Relaxed point defects in Cd2ZnS3 (Cmc21)

Each is one defect in a periodic cell, named by the atoms that it adds and removes. Nearby atoms may have rearranged, and its site needn't be the most stable one. Unless it was free, the lattice is the bulk crystal's, which may come from another functional.

One Cd vacancy (Cd23S36Zn12), relaxed in r2SCAN+rVV10:
71
Lattice="12.0716 0 0 -18.1074 -10.4653 0 0 0 -13.0822" pbc="T T T"
S -5.292 -9.036 -12.916
Cd -7.761 -8.09 -12.903
Zn 0.186 -0.958 -12.819
S -4.546 -8.519 -10.99
S -12.146 -8.006 -10.796
S -6.156 -4.522 -10.805
S -1.961 -4.831 -10.61
S 1.829 -4.775 -10.591
S 4.077 -1.327 -10.605
S 7.857 -1.281 -10.602
S -0.126 -1.187 -10.543
S -8.074 -8.256 -10.389
Cd -4.184 -5.933 -10.198
Cd -14.167 -9.34 -10.133
Cd -10.272 -9.353 -9.801
Zn -0.053 -5.899 -9.82
Cd -8.083 -5.796 -9.78
Cd -2.157 -2.472 -9.764
Cd 1.949 -2.395 -9.773
Zn 5.988 -2.409 -9.829
Zn -6.264 -9.511 -9.686
S -4.198 -5.808 -7.55
S -14.027 -9.224 -7.516
S -0.038 -5.968 -7.483
S 6.007 -2.495 -7.495
S -6.059 -9.465 -7.391
S -10.26 -9.279 -7.266
S -7.969 -5.741 -7.252
S -1.949 -2.314 -7.244
S 1.891 -2.282 -7.25
Cd -8.107 -8.166 -6.592
Zn -12.164 -8.121 -6.593
Cd -4.022 -8.126 -6.576
Cd -2.084 -4.764 -6.569
Zn -6.011 -4.656 -6.606
Zn -0.03 -1.196 -6.575
Cd 4.056 -1.132 -6.595
Cd 1.918 -4.696 -6.498
Cd 7.964 -1.225 -6.509
S -5.954 -4.514 -4.261
S -12.095 -7.989 -4.245
S 0.02 -1.056 -4.22
S 4.176 -1.193 -4.056
S -7.944 -8.184 -4.019
S -4.058 -8.159 -4.034
S -1.913 -4.719 -4.025
S 1.91 -4.703 -3.974
S 7.958 -1.205 -3.981
Zn -5.989 -9.29 -3.922
Zn -0.009 -5.853 -3.281
Cd -7.945 -5.737 -3.291
Zn 6.054 -2.371 -3.321
Cd -10.14 -9.25 -3.227
Cd -1.967 -2.312 -3.217
Cd 2.037 -2.273 -3.241
Cd -13.99 -9.285 -3.107
Cd -4.058 -5.759 -3.068
S 0.046 -5.904 -0.957
S 6.1 -2.42 -0.988
S -7.856 -5.728 -0.76
S -9.957 -9.124 -0.701
S 1.939 -2.164 -0.707
S -1.71 -2.036 -0.7
S -13.93 -9.124 -0.648
S -4.064 -5.753 -0.599
Zn -11.988 -8.085 -0.079
Zn -5.936 -4.563 -0.086
Cd 2.031 -4.63 -0.054
Cd -1.941 -4.546 -0.093
Cd 4.159 -1.074 -0.083
Cd 8.072 -1.122 -0.065
